Relaxed point defects in Ag11V12O36 (Cm)

Each is one defect in a periodic cell, named by the atoms that it adds and removes. Nearby atoms may have rearranged, and its site needn't be the most stable one. Unless it was free, the lattice is the bulk crystal's, which may come from another functional.

One O vacancy (Ag11O35V12, net moment 1 μB), relaxed in r2SCAN:
58
Lattice="-1.9255 0 7.8728 -8.8619 -5.3171 0.0076 17.7239 0 -0.0152" pbc="T T T"
O -3.439 -3.477 0.019
Ag -0.057 -3.486 0.038
O 5.423 -1.841 0.011
Ag 8.805 -1.831 0.03
O 3.512 0 0.001
O 14.224 0 0.002
V -5.839 -3.574 0.508
V 3.023 -1.744 0.5
V 11.841 0 0.509
O 10.237 -3.688 0.714
O 1.375 -1.63 0.722
O 10.211 0 0.78
O 5.769 0 1.622
O 5.735 -3.581 1.684
O -3.127 -1.736 1.691
O 16.613 0 1.907
O -5.204 -3.469 2.032
O 3.658 -1.848 2.025
V -2.865 -3.515 2.144
O -1.169 -3.512 2.061
V 5.997 -1.802 2.136
O 7.693 -1.805 2.053
O 12.489 0 2.065
V 14.957 0 2.113
Ag 9.018 -3.567 2.862
Ag 0.156 -1.75 2.87
Ag 8.935 0 2.907
Ag 3.496 -3.503 3.595
Ag 12.358 -1.814 3.588
O -3.147 -3.518 3.779
O 5.715 -1.799 3.772
O 14.782 0 3.819
O 1.034 -3.539 4.091
O 9.896 -1.778 4.083
O 0.989 0 4.102
Ag 6.758 -3.616 4.998
Ag -2.104 -1.701 5.006
Ag 6.577 0 4.976
V 0.756 -3.53 5.746
V 9.618 -1.787 5.738
V 1.504 0 5.681
O 3.182 0 5.713
O -0.94 -3.48 5.833
O 3.084 -3.547 5.801
O 7.922 -1.837 5.825
O 11.946 -1.77 5.794
O 9.838 -3.632 6.184
O 0.976 -1.685 6.192
O 9.837 0 6.191
O 5.427 -3.614 7.031
O -3.435 -1.703 7.038
O 5.503 0 7.133
V 3.783 -3.562 7.309
V 12.645 -1.755 7.302
V 3.9 0 7.513
Ag 15.804 0 7.57
O 1.33 -3.533 7.829
O 10.192 -1.784 7.821
